Relaxed structures from a DFT study of F in place of O at the 180° domain wall on (11-20) in R3c LiNbO3

They can include metastable forms and reference structures, such as a clean host or a free molecule. Learned potentials proposed many of the starting structures, and made any amorphous part.

The defect with the wall at one place (FLi44Nb44O131, charge +1), relaxed in r2SCAN+rVV10:
220
Lattice="9.2254 2.9541 0 -9.2254 5.9081 0 4.6119 1.4767 28.1051" pbc="T T T"
O -1.573 2.236 0.307
O 3.043 4.89 0.341
O -6.186 5.216 0.298
O -1.57 7.844 0.337
O 3.144 2.042 0.628
O -1.469 4.984 0.627
Nb -2.837 3.548 1.338
Nb 4.093 3.531 1.257
Li 7.031 3.56 1.318
Nb -7.424 6.466 1.312
Li -4.444 6.538 1.327
Nb -0.522 6.484 1.253
Li 2.438 6.527 1.305
Li 0.194 3.582 1.35
O 5.461 4.995 1.958
O 0.842 7.939 1.952
O 5.453 2.279 2.207
O 0.838 5.234 2.213
O 0.868 1.93 2.262
O -3.753 4.904 2.264
O -1.435 3.392 2.82
O -6.05 6.346 2.831
O 3.173 3.753 2.924
O -1.445 6.7 2.923
O 7.78 3.504 3.162
O 3.17 6.465 3.166
Nb -0.53 2.029 3.831
Li 2.479 2.075 3.823
Li -2.123 5.03 3.838
Nb 1.771 4.994 3.847
Li 4.754 4.988 3.85
Nb -2.843 7.944 3.847
Li 0.14 7.939 3.846
Nb -5.156 4.992 3.854
O 0.866 3.493 4.503
O -3.751 6.446 4.509
O 0.868 0.779 4.741
O -3.742 3.74 4.736
O 5.505 3.395 4.83
O 0.894 6.353 4.833
O 3.2 4.87 5.388
O -1.415 7.823 5.385
O -1.44 2.253 5.471
O -6.058 5.2 5.489
O 3.177 2.01 5.713
O -1.433 4.966 5.714
Nb -2.837 3.513 6.392
Nb 4.078 3.51 6.379
Li 7.062 3.506 6.378
Li 0.171 3.555 6.402
Nb -7.456 6.473 6.399
Li -4.436 6.509 6.413
Nb -0.534 6.467 6.381
Li 2.444 6.455 6.384
O 5.474 4.983 7.051
O 0.857 7.941 7.057
O 5.483 2.275 7.295
O 0.871 5.229 7.295
O 0.876 1.922 7.392
O -3.735 4.87 7.39
O -1.437 3.401 7.949
O 3.146 3.743 8.01
O -6.05 6.356 7.951
O -1.467 6.699 8.01
O 7.774 3.503 8.259
O 3.163 6.454 8.259
Nb -0.51 2.033 8.917
Li 2.497 2.086 8.894
Nb -5.121 4.986 8.914
Li -2.119 5.04 8.889
Li 4.755 5.049 8.918
Li 0.14 8.004 8.921
Nb 6.405 2.05 8.968
Nb 1.794 5.001 8.967
O 0.838 3.515 9.593
O -3.774 6.47 9.59
O 5.363 3.413 9.879
O 9.963 3.733 9.921
O 0.753 6.367 9.877
O 5.351 6.686 9.921
O 3.074 4.843 10.514
O -1.538 7.797 10.513
O 7.679 5.165 10.555
O 3.067 8.118 10.554
O 2.974 2.105 10.843
O -1.637 5.06 10.84
Li 1.328 3.541 11.538
Li 8.286 3.521 11.507
Nb -2.591 3.567 11.455
Nb 4.324 3.592 11.509
Nb -7.203 6.52 11.456
Li -3.288 6.492 11.532
Nb -0.285 6.543 11.506
Li 3.668 6.477 11.511
O 5.261 5.08 12.171
O 0.648 8.032 12.172
O 0.672 1.885 12.425
O -3.942 4.84 12.424
O 5.249 2.221 12.477
O 0.636 5.179 12.483
O 2.935 3.709 13.044
O -1.675 6.655 13.041
O -1.683 3.347 13.144
O -6.294 6.301 13.143
O 7.572 3.595 13.377
O 2.952 6.554 13.386
Li 3.627 2.066 14.017
Li -0.981 5.02 14.032
Nb 2.038 5.061 14.036
Li 5.974 5.088 14.038
Nb 8.957 5.07 14.039
Nb -2.569 8.01 14.024
Li 1.355 8.035 14.049
Nb 4.347 8.027 14.041
O 0.615 3.626 14.713
O -3.992 6.581 14.715
O 5.258 3.4 14.928
O 0.637 6.342 14.961
O 9.832 3.725 15.06
O 5.219 6.675 15.053
O 7.529 5.184 15.618
O 2.918 8.141 15.621
O 2.913 4.838 15.7
O -1.69 7.802 15.688
O 2.937 2.143 15.934
O -1.681 5.093 15.945
Li 1.328 3.584 16.569
Nb 4.372 3.571 16.562
Li 8.257 3.572 16.588
Li -3.273 6.529 16.599
Nb -0.268 6.546 16.594
Li 3.636 6.519 16.593
Nb 6.645 6.527 16.583
Nb 2.04 9.486 16.585
O 5.214 5.094 17.264
O 0.602 8.065 17.272
O 9.85 4.891 17.518
O 5.219 7.817 17.512
O 5.239 2.243 17.578
O 0.611 5.217 17.624
O 2.947 3.683 18.179
O -1.694 6.673 18.176
O 7.511 6.336 18.255
O 2.9 9.289 18.255
O 7.54 3.631 18.502
O 2.893 6.569 18.509
Li -1.02 5.038 19.14
Nb 2.066 4.989 19.113
Nb 8.95 5.079 19.145
Nb -2.574 8.015 19.149
Nb 4.33 8.009 19.146
Li 1.344 8.052 19.148
Li 3.665 2.066 19.16
Li 5.939 5.065 19.153
O 0.586 3.68 19.818
O -4.02 6.586 19.81
O 5.219 3.394 20.064
F 0.588 6.417 20.062
O 9.822 3.744 20.153
O 5.214 6.685 20.155
O 7.521 5.215 20.729
O 2.891 8.15 20.725
O 2.891 4.876 20.8
O -1.693 7.817 20.806
O 2.914 2.149 21.046
O -1.684 5.115 21.04
Li 1.322 3.603 21.715
Nb 4.334 3.592 21.712
Li 8.248 3.604 21.688
Li -3.403 6.548 21.704
Li 3.614 6.537 21.707
Nb 6.64 6.545 21.708
Nb 2.027 9.497 21.705
Nb -0.448 6.562 21.941
O 5.215 5.116 22.375
O 0.591 8.052 22.371
O 9.828 4.865 22.625
O 5.218 7.832 22.629
O 5.215 2.248 22.697
O 0.605 5.206 22.678
O 2.899 3.733 23.264
O -1.718 6.66 23.325
O 7.52 6.346 23.369
O 2.912 9.302 23.365
O 7.534 3.62 23.591
O 2.915 6.588 23.605
Li 3.582 2.131 24.255
Li -0.979 5.03 24.347
Nb 2.035 5.077 24.277
Li 5.902 5.104 24.277
Nb 8.938 5.07 24.267
Li 1.33 8.002 24.298
Nb 4.328 8.038 24.276
Nb 6.546 2.233 24.362
O 0.614 3.621 24.923
O -3.993 6.579 24.944
O 5.228 3.394 25.171
O 0.606 6.313 25.176
O 9.837 3.73 25.278
O 5.221 6.689 25.284
O 7.53 5.187 25.837
O 2.916 8.145 25.836
O 2.961 4.844 25.899
O -1.656 7.808 25.895
O 12.174 5.09 26.143
O 7.553 8.043 26.171
Li 1.302 3.533 26.8
Li 8.253 3.555 26.791
Nb 11.228 3.6 26.813
Li -3.257 6.468 26.82
Li 3.62 6.509 26.775
Nb 6.611 6.542 26.821
Nb 4.267 3.566 26.941
Nb -0.289 6.522 26.867
O 5.26 5.064 27.481
O 0.65 8.03 27.476
O 5.375 2.221 27.758
O 9.983 4.857 27.807
O 0.766 5.178 27.772
O 5.364 7.8 27.811

The defect with the wall at one place (FLi44Nb44O131, charge +1), relaxed in r2SCAN+rVV10:
220
Lattice="9.2254 2.9541 0 -9.2254 5.9081 0 4.6119 1.4767 28.1051" pbc="T T T"
O -1.564 2.269 0.293
O 3.041 4.897 0.336
O -6.181 5.218 0.295
O -1.569 7.853 0.343
O 3.152 2.048 0.628
O -1.46 5.009 0.627
Nb 4.092 3.552 1.239
Nb -0.488 6.507 1.197
Nb -2.809 3.526 1.293
Li 0.185 3.569 1.328
Li 7.058 3.597 1.29
Nb -7.424 6.473 1.294
Li -4.442 6.523 1.319
Li 2.474 6.54 1.3
O 5.476 4.984 1.945
O 0.859 7.939 1.961
O 5.455 2.269 2.214
O 0.839 5.228 2.212
O 0.888 1.932 2.267
O -3.727 4.888 2.264
O -1.417 3.39 2.82
O -6.031 6.344 2.822
O 3.198 3.758 2.931
O -1.421 6.704 2.936
O 7.791 3.503 3.161
O 3.184 6.452 3.172
Nb -0.52 2.036 3.822
Li 2.483 2.072 3.802
Nb -5.132 4.996 3.826
Li -2.095 5.001 3.823
Nb 1.774 4.992 3.826
Li 4.788 5.007 3.797
Nb -2.782 7.883 3.779
Li 0.194 7.931 3.844
O 0.895 3.482 4.501
O -3.722 6.441 4.508
O 0.889 0.762 4.735
O -3.718 3.72 4.731
O 5.535 3.392 4.825
O 0.914 6.335 4.849
O 3.213 4.865 5.417
O -1.401 7.824 5.41
O -1.402 2.25 5.473
O -6.02 5.204 5.472
O 3.214 2.006 5.713
O -1.402 4.96 5.73
Nb 4.189 3.505 6.247
Nb 1.78 0.572 6.387
Nb -2.83 3.528 6.386
Li 0.154 3.516 6.38
Li 7.151 3.529 6.388
Li -4.436 6.458 6.41
Nb -0.524 6.487 6.39
Li 2.482 6.502 6.372
O 5.52 4.957 7.058
O 0.906 7.914 7.057
O 5.522 2.229 7.303
O 0.913 5.194 7.319
O 0.921 1.915 7.378
O -3.702 4.858 7.378
O -1.393 3.38 7.947
O -6.001 6.318 7.938
O 3.224 3.654 8.029
O -1.387 6.67 8.054
O 7.83 3.479 8.289
O 3.206 6.418 8.288
Nb 1.958 4.815 8.815
Li 2.518 1.945 8.946
Li -2.096 4.997 8.95
Li 0.159 7.981 8.936
Nb -0.524 2.049 8.954
Nb -5.133 4.988 8.957
Li 4.927 5.009 8.951
Nb -2.829 7.947 8.953
O 0.9 3.504 9.622
O -3.718 6.435 9.616
O 10.146 3.731 9.84
O 5.533 6.683 9.847
O 5.524 3.385 9.945
F 0.929 6.373 9.885
O 3.193 4.876 10.513
O -1.377 7.803 10.515
O 7.81 5.195 10.589
O 3.191 8.138 10.585
O 3.212 2.009 10.836
O -1.378 4.971 10.834
Nb 4.083 3.532 11.51
Li 7.093 3.522 11.497
Nb 11.003 3.539 11.513
Li 0.182 3.558 11.502
Li -4.44 6.501 11.518
Li 2.507 6.476 11.52
Nb 6.397 6.496 11.52
Nb -0.567 6.485 11.591
O 0.879 7.909 12.139
O 5.492 4.983 12.165
O 5.504 2.27 12.423
O 0.914 5.246 12.379
O 0.887 1.919 12.479
O -3.715 4.886 12.485
O -1.406 3.397 13.049
O -6.026 6.347 13.045
O 3.174 3.729 13.145
O -1.469 6.651 13.18
O 7.805 3.48 13.389
O 3.196 6.448 13.391
Li 2.453 2.038 14.054
Nb 6.359 2.083 14.1
Li -2.184 4.97 14.075
Nb 1.777 5.014 14.067
Nb 8.684 4.996 14.062
Li 4.781 5.063 14.073
Li 0.19 8.022 14.096
Nb 4.076 7.961 14.067
O 0.851 3.525 14.705
O -3.772 6.486 14.734
O 10.101 3.779 14.959
O 0.864 6.365 15.048
O 5.489 6.731 14.961
O 5.471 3.433 15.065
O 3.158 4.9 15.619
O -1.445 7.855 15.62
O 7.744 5.235 15.676
O 3.129 8.192 15.678
O 3.151 2.049 15.933
O -1.46 4.995 15.931
Nb 4.076 3.536 16.618
Li 0.133 3.598 16.59
Li 7.091 3.586 16.578
Nb -0.521 6.479 16.594
Li 2.472 6.537 16.568
Li -4.487 6.557 16.602
Nb 11.007 3.559 16.653
Nb 6.392 6.51 16.654
O 5.433 5.02 17.266
O 0.826 7.972 17.257
O 5.334 2.287 17.588
O 9.955 4.912 17.55
O 0.725 5.238 17.585
O 5.344 7.867 17.55
O 3.037 3.714 18.232
O 7.674 6.348 18.181
O -1.567 6.669 18.22
O 3.062 9.303 18.182
O 7.57 3.61 18.515
O 2.957 6.565 18.512
Nb 6.62 2.12 19.142
Li 3.657 2.075 19.192
Li -0.963 5.032 19.188
Li 5.918 5.036 19.22
Nb 1.997 5.088 19.153
Nb 8.92 5.091 19.194
Li 1.297 7.995 19.213
Nb 4.309 8.042 19.192
O 0.634 3.625 19.846
O -3.976 6.576 19.844
O 5.261 3.378 20.094
O 0.646 6.335 20.093
O 9.847 3.722 20.154
O 5.234 6.676 20.155
O 7.532 5.21 20.713
O 2.921 8.16 20.713
O 2.928 4.854 20.81
O -1.684 7.807 20.808
O 2.937 2.14 21.051
O -1.679 5.096 21.053
Li 1.353 3.616 21.727
Nb 4.335 3.607 21.73
Li 8.235 3.572 21.698
Nb 11.253 3.607 21.714
Li 3.63 6.527 21.708
Li -3.265 6.569 21.73
Nb -0.283 6.564 21.737
Nb 6.636 6.566 21.719
O 5.234 5.11 22.392
O 0.622 8.065 22.393
O 9.853 4.873 22.622
O 5.236 7.822 22.631
O 5.214 2.252 22.718
O 0.6 5.205 22.716
O 2.905 3.725 23.272
O -1.706 6.681 23.273
O 7.543 6.342 23.369
O 2.932 9.299 23.365
O 7.548 3.631 23.598
O 2.932 6.584 23.602
Li 3.659 2.138 24.261
Nb 6.644 2.134 24.267
Li 5.925 5.046 24.277
Li -0.955 5.09 24.262
Nb 2.032 5.083 24.264
Nb 8.953 5.084 24.263
Li 1.321 7.999 24.287
Nb 4.331 8.044 24.278
O 0.632 3.612 24.941
O -3.978 6.57 24.943
O 5.244 3.371 25.181
O 0.627 6.321 25.18
O 9.848 3.729 25.277
O 5.234 6.684 25.284
O 7.55 5.181 25.842
O 2.933 8.145 25.841
O 2.966 4.845 25.894
O -1.647 7.798 25.896
O 12.182 5.09 26.149
O 7.564 8.039 26.149
Li 1.363 3.547 26.805
Li 8.24 3.541 26.779
Nb 11.228 3.609 26.797
Li -3.235 6.506 26.799
Li 3.611 6.498 26.766
Nb 6.63 6.54 26.782
Nb 4.324 3.587 26.857
Nb -0.287 6.539 26.854
O 5.272 5.084 27.479
O 0.66 8.031 27.478
O 5.372 2.228 27.768
O 9.992 4.859 27.811
O 0.76 5.182 27.767
O 5.376 7.829 27.811

The defect with the wall at one place (FLi44Nb44O131, charge +1), relaxed in r2SCAN+rVV10:
220
Lattice="9.2254 2.9541 0 -9.2254 5.9081 0 4.6119 1.4767 28.1051" pbc="T T T"
O -1.574 2.257 0.293
O 3.046 4.891 0.337
O -6.184 5.204 0.292
O -1.567 7.845 0.337
O 3.145 2.038 0.625
O -1.469 4.995 0.625
Nb 4.096 3.533 1.241
Nb -0.521 6.489 1.244
Nb -2.813 3.508 1.302
Li 0.181 3.57 1.325
Li 7.056 3.573 1.298
Nb -7.43 6.473 1.31
Li -4.423 6.523 1.331
Li 2.435 6.526 1.298
O 5.464 4.98 1.957
O 0.854 7.936 1.955
O 5.45 2.27 2.208
O 0.837 5.223 2.208
O 0.872 1.93 2.263
O -3.739 4.88 2.265
O -1.428 3.389 2.824
O -6.04 6.342 2.821
O 3.175 3.749 2.924
O -1.433 6.705 2.924
O 7.784 3.503 3.162
O 3.169 6.457 3.161
Nb -0.53 2.033 3.828
Li 2.49 2.069 3.817
Nb -5.139 4.984 3.822
Li -2.13 5.026 3.81
Nb 1.778 4.977 3.827
Li 4.763 4.979 3.839
Nb -2.841 7.939 3.833
Li 0.148 7.936 3.833
O 0.874 3.486 4.505
O -3.737 6.44 4.502
O 0.874 0.771 4.736
O -3.739 3.724 4.737
O 5.512 3.39 4.831
O 0.9 6.344 4.832
O 3.204 4.868 5.387
O -1.408 7.82 5.39
O -1.43 2.249 5.477
O -6.04 5.204 5.474
O 3.183 2.008 5.71
O -1.429 4.962 5.709
Nb -0.514 6.461 6.35
Nb -2.832 3.508 6.383
Li 0.183 3.538 6.402
Nb 4.081 3.513 6.368
Li 7.069 3.511 6.365
Nb -7.443 6.459 6.38
Li -4.442 6.491 6.389
Li 2.463 6.46 6.372
O 5.486 4.973 7.046
O 0.875 7.927 7.052
O 5.489 2.257 7.29
O 0.877 5.216 7.296
O 0.889 1.905 7.391
O -3.728 4.862 7.39
O -1.428 3.393 7.947
O -6.039 6.351 7.949
O 3.162 3.742 8.01
O -1.447 6.686 8.012
O 7.788 3.49 8.25
O 3.167 6.45 8.262
Nb -0.503 2.025 8.906
Li 2.497 2.082 8.879
Nb -5.114 4.986 8.909
Li -2.097 5.019 8.89
Li 4.769 5.051 8.892
Nb -2.787 7.916 8.923
Li 0.172 7.992 8.916
Nb 1.799 4.997 8.959
O 0.846 3.508 9.584
O -3.763 6.463 9.593
O 5.398 3.412 9.851
O 9.965 3.726 9.926
O 0.76 6.351 9.894
O 5.357 6.679 9.915
O 3.075 4.827 10.524
O 7.685 5.164 10.549
O -1.528 7.794 10.519
O 3.072 8.119 10.553
O 2.982 2.106 10.839
O -1.635 5.055 10.852
Nb -2.597 3.558 11.448
Nb 4.369 3.574 11.442
Li 1.325 3.539 11.507
Li 8.286 3.529 11.508
Nb -7.2 6.518 11.452
Li -3.29 6.484 11.539
Li 3.661 6.465 11.516
Nb -0.3 6.561 11.509
O 5.261 5.067 12.164
O 0.647 8.04 12.18
O 0.672 1.9 12.428
O -3.959 4.826 12.421
O 5.254 2.22 12.469
O 0.628 5.194 12.52
O 2.963 3.681 13.048
O -1.681 6.666 13.05
O -1.694 3.348 13.144
O -6.304 6.305 13.142
O 7.565 3.608 13.385
O 2.918 6.549 13.394
Li 3.659 2.049 14.027
Li -1.022 5.018 14.021
Nb 2.066 4.986 13.984
Li 5.957 5.084 14.045
Nb 8.949 5.088 14.035
Nb -2.586 8.025 14.031
Nb 4.33 8.015 14.037
Li 1.365 8.068 14.045
O 0.596 3.671 14.712
O -4.012 6.579 14.703
O 5.235 3.394 14.948
F 0.597 6.416 14.955
O 9.815 3.74 15.052
O 5.208 6.681 15.054
O 7.521 5.207 15.618
O 2.891 8.144 15.613
O 2.884 4.864 15.687
O -1.702 7.805 15.689
O 2.919 2.147 15.927
O -1.678 5.11 15.924
Li 1.317 3.613 16.598
Nb 4.328 3.599 16.592
Li 8.245 3.603 16.576
Li 3.6 6.532 16.59
Nb 6.638 6.545 16.59
Li -3.405 6.56 16.594
Nb 2.024 9.499 16.585
Nb -0.451 6.566 16.822
O 5.205 5.117 17.261
O 0.578 8.057 17.256
O 9.827 4.877 17.51
O 5.221 7.843 17.513
O 5.204 2.259 17.585
O 0.595 5.211 17.568
O 2.898 3.735 18.162
O -1.729 6.671 18.217
O 2.89 9.302 18.249
O 7.503 6.348 18.255
O 7.514 3.629 18.489
O 2.901 6.595 18.496
Li 3.56 2.113 19.154
Nb 6.541 2.221 19.245
Li -1.012 5.015 19.236
Nb 2.028 5.071 19.162
Li 5.909 5.122 19.158
Nb 8.945 5.066 19.154
Li 1.337 8.031 19.173
Nb 4.33 8.028 19.155
O 0.587 3.645 19.813
O -4.026 6.599 19.827
O 5.195 3.418 20.066
O 0.58 6.351 20.056
O 9.817 3.736 20.153
O 5.202 6.696 20.159
O 7.507 5.209 20.726
O 2.895 8.166 20.726
O 2.908 4.887 20.803
O -1.712 7.843 20.805
O 2.895 2.161 21.048
O -1.72 5.114 21.069
Li 1.299 3.58 21.722
Li 8.264 3.604 21.727
Li -3.29 6.516 21.735
Nb -0.277 6.538 21.725
Nb 6.636 6.538 21.729
Li 3.629 6.56 21.708
Nb 2.027 9.498 21.725
Nb 4.284 3.593 21.791
O 5.215 5.103 22.388
O 0.604 8.062 22.381
O 9.821 4.862 22.631
O 5.208 7.813 22.634
O 5.21 2.243 22.694
O 0.6 5.196 22.696
O 2.897 3.728 23.265
O -1.712 6.687 23.265
O 7.532 6.35 23.376
O 2.921 9.307 23.374
O 7.526 3.633 23.605
O 2.915 6.585 23.602
Li 3.639 2.125 24.289
Li 5.93 5.038 24.299
Li -0.979 5.09 24.267
Nb 2.008 5.105 24.298
Nb 8.941 5.076 24.285
Nb -2.579 8.031 24.28
Li 1.299 8.002 24.287
Nb 4.328 8.029 24.284
O 0.633 3.609 24.941
O -3.983 6.568 24.938
O 5.225 3.357 25.175
O 0.618 6.31 25.173
O 9.838 3.721 25.284
O 5.226 6.676 25.283
O 7.536 5.182 25.842
O 2.924 8.135 25.842
O 2.966 4.844 25.892
O -1.644 7.798 25.896
O 7.559 8.039 26.146
O 12.169 5.085 26.154
Li 1.362 3.526 26.81
Li 8.234 3.545 26.779
Li -3.262 6.484 26.808
Li 3.628 6.498 26.784
Nb 6.618 6.552 26.808
Nb 2.004 9.502 26.807
Nb 4.326 3.567 26.864
Nb -0.301 6.522 26.881
O 5.269 5.066 27.479
O 0.657 8.018 27.479
O 5.373 2.217 27.768
O 9.984 4.851 27.811
O 0.759 5.17 27.765
O 5.374 7.806 27.81

The defect with the wall at one place (FLi44Nb44O131, charge +1), relaxed in r2SCAN+rVV10:
220
Lattice="9.2254 2.9541 0 -9.2254 5.9081 0 4.6119 1.4767 28.1051" pbc="T T T"
O -1.573 2.257 0.29
O 3.042 4.894 0.34
O -6.183 5.204 0.289
O -1.572 7.848 0.34
O 3.144 2.042 0.626
O -1.469 4.998 0.626
Nb 4.092 3.54 1.238
Nb -0.526 6.495 1.244
Nb -2.813 3.513 1.306
Li 0.174 3.571 1.324
Li 7.054 3.578 1.298
Nb -7.43 6.477 1.314
Li -4.43 6.524 1.33
Li 2.433 6.531 1.299
O 5.465 4.979 1.956
O 0.855 7.935 1.953
O 5.443 2.27 2.212
O 0.831 5.224 2.213
O 0.871 1.932 2.257
O -3.74 4.882 2.257
O -1.427 3.39 2.82
O -6.039 6.343 2.817
O 3.177 3.755 2.931
O -1.431 6.71 2.931
O 7.779 3.5 3.166
O 3.164 6.454 3.165
Nb -0.533 2.032 3.832
Li 2.497 2.071 3.821
Nb -5.141 4.983 3.826
Li -2.125 5.028 3.814
Nb 1.773 4.979 3.824
Li 4.77 4.978 3.836
Nb -2.848 7.943 3.83
Li 0.155 7.935 3.829
O 0.876 3.483 4.503
O -3.735 6.437 4.5
O 0.876 0.765 4.726
O -3.737 3.719 4.727
O 5.505 3.383 4.845
O 0.892 6.337 4.846
O 3.192 4.874 5.409
O -1.418 7.827 5.411
O -1.427 2.251 5.468
O -6.038 5.206 5.465
O 3.188 2.014 5.719
O -1.423 4.969 5.718
Nb 1.767 0.573 6.384
Nb -2.846 3.53 6.387
Li 0.155 3.528 6.398
Nb 4.072 3.531 6.377
Li 7.071 3.541 6.372
Li -4.469 6.479 6.385
Nb -0.521 6.481 6.356
Li 2.468 6.488 6.38
O 5.498 4.965 7.049
O 0.887 7.92 7.056
O 5.493 2.241 7.306
O 0.88 5.2 7.315
O 0.893 1.917 7.369
O -3.722 4.872 7.368
O -1.411 3.38 7.93
O -6.025 6.336 7.931
O 3.192 3.718 8.05
O -1.418 6.667 8.048
O 7.802 3.479 8.267
O 3.188 6.434 8.277
Nb -0.536 2.03 8.933
Li 2.451 2.017 8.925
Nb -5.153 4.992 8.938
Li -2.142 4.957 8.936
Nb 1.784 4.975 8.943
Li 4.811 5.04 8.922
Nb -2.797 7.893 8.904
Li 0.215 7.973 8.952
O 0.866 3.494 9.611
O -3.747 6.451 9.611
O 10.1 3.747 9.847
O 5.493 6.704 9.841
O 5.516 3.39 9.931
O 0.889 6.333 9.971
O 3.185 4.876 10.529
O -1.429 7.833 10.521
O 7.759 5.221 10.561
O 3.14 8.175 10.562
O 3.167 2.015 10.808
O -1.445 4.975 10.825
Nb 4.176 3.488 11.372
Li 7.151 3.563 11.445
Li 2.5 6.521 11.448
Nb 11.007 3.536 11.53
Li 0.125 3.574 11.471
Li -4.478 6.507 11.479
Nb -0.502 6.469 11.463
Nb 6.395 6.48 11.52
O 5.459 4.986 12.149
O 0.835 7.953 12.157
O 0.744 1.946 12.44
O -3.883 4.875 12.433
O 5.357 2.244 12.474
O 0.725 5.213 12.524
O -1.544 3.37 13.067
O 3.107 3.657 13.096
O -6.157 6.322 13.058
O -1.541 6.646 13.12
O 7.584 3.589 13.407
O 2.939 6.528 13.418
Nb 2.08 4.933 13.95
Nb -2.595 7.991 14.005
Li 3.705 2.027 14.053
Li -0.945 5.001 14.059
Li 5.931 5.012 14.096
Nb 8.916 5.082 14.07
Li 1.323 7.97 14.099
Nb 4.298 8.008 14.065
O 0.633 3.641 14.726
O -3.986 6.554 14.717
O 5.274 3.363 14.985
O 9.838 3.711 15.034
F 0.628 6.377 14.987
O 5.234 6.657 15.034
O 7.536 5.21 15.595
O 2.905 8.146 15.591
O 2.898 4.844 15.694
O -1.694 7.78 15.706
O 2.938 2.131 15.923
O -1.654 5.09 15.927
Li 1.328 3.639 16.606
Nb 4.326 3.611 16.596
Li 8.22 3.581 16.573
Nb 11.243 3.605 16.584
Li 3.573 6.511 16.587
Li -3.394 6.589 16.604
Nb 6.629 6.564 16.593
Nb -0.454 6.58 16.826
O 5.216 5.118 17.267
O 0.593 8.055 17.263
O 9.836 4.871 17.5
O 5.233 7.841 17.502
O 5.194 2.26 17.607
O 0.59 5.211 17.584
O 2.894 3.727 18.168
O 7.51 6.338 18.245
O -1.731 6.665 18.227
O 2.899 9.293 18.237
O 7.519 3.624 18.487
O 2.908 6.591 18.493
Li 3.571 2.111 19.147
Nb 6.54 2.22 19.243
Li -0.999 5.014 19.229
Nb 2.026 5.071 19.159
Li 5.917 5.117 19.158
Nb 8.948 5.061 19.153
Li 1.344 8.026 19.174
Nb 4.333 8.025 19.156
O 0.587 3.636 19.814
O -4.026 6.592 19.83
O 5.2 3.419 20.072
O 9.822 3.732 20.147
O 0.585 6.351 20.06
O 5.208 6.694 20.152
O 7.512 5.208 20.721
O 2.9 8.165 20.719
O 2.905 4.885 20.803
O -1.714 7.841 20.807
O 2.898 2.157 21.046
O -1.716 5.111 21.066
Li 1.302 3.583 21.723
Li 8.261 3.6 21.727
Li -3.287 6.518 21.738
Nb -0.278 6.539 21.726
Nb 6.64 6.537 21.728
Li 3.626 6.556 21.707
Nb 2.03 9.497 21.724
Nb 4.283 3.594 21.791
O 5.216 5.104 22.386
O 0.606 8.063 22.379
O 9.824 4.86 22.629
O 5.212 7.811 22.632
O 5.207 2.244 22.695
O 0.598 5.197 22.698
O 2.895 3.728 23.265
O -1.714 6.687 23.264
O 7.536 6.35 23.374
O 2.924 9.306 23.372
O 7.526 3.634 23.605
O 2.915 6.586 23.602
Li 3.642 2.129 24.289
Li 5.928 5.035 24.299
Li -0.977 5.093 24.267
Nb 2.008 5.106 24.299
Nb 8.942 5.076 24.283
Nb -2.579 8.033 24.281
Li 1.297 7.999 24.286
Nb 4.329 8.029 24.282
O 0.634 3.607 24.941
O -3.982 6.565 24.938
O 5.224 3.355 25.174
O 0.618 6.309 25.172
O 9.839 3.72 25.283
O 5.226 6.675 25.282
O 7.538 5.184 25.843
O 2.926 8.136 25.843
O 2.968 4.844 25.89
O -1.642 7.798 25.894
O 7.558 8.039 26.146
O 12.168 5.085 26.154
Li 1.365 3.527 26.813
Li 8.232 3.544 26.78
Li -3.26 6.485 26.81
Li 3.627 6.497 26.785
Nb 6.615 6.552 26.805
Nb 2.002 9.501 26.804
Nb 4.327 3.565 26.868
Nb -0.3 6.52 26.885
O 5.269 5.067 27.478
O 0.657 8.019 27.479
O 5.375 2.216 27.766
O 9.981 4.852 27.813
O 0.761 5.169 27.763
O 5.372 7.806 27.813
